Relaxed crystal structures

CaAlCrO4 (Pnma), relaxed in r2SCAN:
{"group": "Pnma", "cell": {"a": 9.027, "b": 2.914, "c": 10.443}, "sites": [["Ca", "4c", 0.2416, 0.25, 0.1591], ["Al", "4c", 0.0586, 0.25, 0.3908], ["Cr", "4c", 0.0844, 0.25, 0.8971], ["O", "4c", 0.0792, 0.25, 0.57], ["O", "4c", 0.3052, 0.25, 0.8448], ["O", "4c", 0.3838, 0.25, 0.5258], ["O", "4c", 0.4726, 0.25, 0.2787]]}

MgAlO(BO3) (Pnma), relaxed in r2SCAN:
{"group": "Pnma", "cell": {"a": 9.112, "b": 2.973, "c": 9.207}, "sites": [["Al", "4c", 0.1139, 0.25, 0.5624], ["Mg", "4c", 0.1046, 0.25, 0.1856], ["B", "4c", 0.1671, 0.25, 0.8673], ["O", "4c", 0.0219, 0.25, 0.8741], ["O", "4c", 0.2371, 0.25, 0.7324], ["O", "4c", 0.2525, 0.25, -0.0054], ["O", "4c", 0.0051, 0.25, 0.3879]]}

Ta2Fe3AlSb (Pnma), relaxed in r2SCAN:
{"group": "Pnma", "cell": {"a": 16.734, "b": 4.153, "c": 5.893}, "sites": [["Ta", "4c", 0.0631, 0.25, 0.7449], ["Ta", "4c", 0.8158, 0.25, 0.7404], ["Fe", "4c", 0.9419, 0.25, -0.0088], ["Fe", "4c", 0.9389, 0.25, 0.4994], ["Fe", "4c", 0.1826, 0.25, 0.0058], ["Al", "4c", 0.0639, 0.25, 0.2567], ["Sb", "4c", 0.8083, 0.25, 0.2512]]}

CaCoAlO4 (Pnma), relaxed in r2SCAN:
{"group": "Pnma", "cell": {"a": 8.891, "b": 2.885, "c": 10.239}, "sites": [["Ca", "4c", 0.2421, 0.25, 0.1594], ["Al", "4c", 0.0614, 0.25, 0.3899], ["Co", "4c", 0.0807, 0.25, 0.9006], ["O", "4c", 0.0785, 0.25, 0.5724], ["O", "4c", 0.3014, 0.25, 0.8456], ["O", "4c", 0.3875, 0.25, 0.5221], ["O", "4c", 0.473, 0.25, 0.285]]}

LuMgAlO4 (Pnma), relaxed in r2SCAN:
{"group": "Pnma", "cell": {"a": 8.887, "b": 2.963, "c": 10.48}, "sites": [["Lu", "4c", 0.2508, 0.25, 0.1561], ["Mg", "4c", 0.0744, 0.25, 0.3899], ["Al", "4c", 0.074, 0.25, 0.892], ["O", "4c", 0.0909, 0.25, 0.5811], ["O", "4c", 0.2703, 0.25, 0.8248], ["O", "4c", 0.3824, 0.25, 0.5237], ["O", "4c", 0.4866, 0.25, 0.2944]]}

CaAlRhO4 (Pnma), relaxed in r2SCAN:
{"group": "Pnma", "cell": {"a": 9.121, "b": 2.992, "c": 10.439}, "sites": [["Ca", "4c", 0.2411, 0.25, 0.1607], ["Al", "4c", 0.0556, 0.25, 0.3916], ["Rh", "4c", 0.0884, 0.25, 0.8972], ["O", "4c", 0.0807, 0.25, 0.5685], ["O", "4c", 0.3144, 0.25, 0.841], ["O", "4c", 0.3825, 0.25, 0.5299], ["O", "4c", 0.4668, 0.25, 0.2748]]}

CaAlCrO4 (P21/m), relaxed in r2SCAN:
{"group": "P2_1/m", "cell": {"a": 5.678, "b": 3.861, "c": 7.058, "beta": 101.63}, "sites": [["Ca", "2e", 0.2322, 0.25, 0.4319], ["Cr", "2e", 0.3439, 0.25, 0.8725], ["Al", "2e", 0.8456, 0.25, 0.8844], ["O", "2e", 0.0288, 0.25, 0.6897], ["O", "2e", 0.1374, 0.25, 0.0764], ["O", "2e", 0.565, 0.25, 0.6892], ["O", "2e", 0.6494, 0.25, 0.0707]]}

CaAlCrO4 (P-1), relaxed in r2SCAN:
{"group": "P-1", "cell": {"a": 5.669, "b": 7.692, "c": 7.075, "alpha": 90.1, "beta": 101.53, "gamma": 89.41}, "sites": [["Ca", "2i", 0.2314, 0.1262, 0.4314], ["Ca", "2i", 0.2317, 0.6238, 0.4268], ["Cr", "2i", 0.3451, 0.1255, 0.8742], ["Al", "2i", 0.3466, 0.6253, 0.8692], ["Al", "2i", 0.8424, 0.1246, 0.884], ["Cr", "2i", 0.8461, 0.6247, 0.8886], ["O", "2i", 0.0296, 0.1261, 0.6909], ["O", "2i", 0.0503, 0.6236, 0.6922], ["O", "2i", 0.1374, 0.1202, 0.0757], ["O", "2i", 0.1528, 0.6301, 0.0787], ["O", "2i", 0.5631, 0.1226, 0.689], ["O", "2i", 0.5497, 0.6277, 0.6893], ["O", "2i", 0.6485, 0.1307, 0.0734], ["O", "2i", 0.6355, 0.619, 0.0762]]}
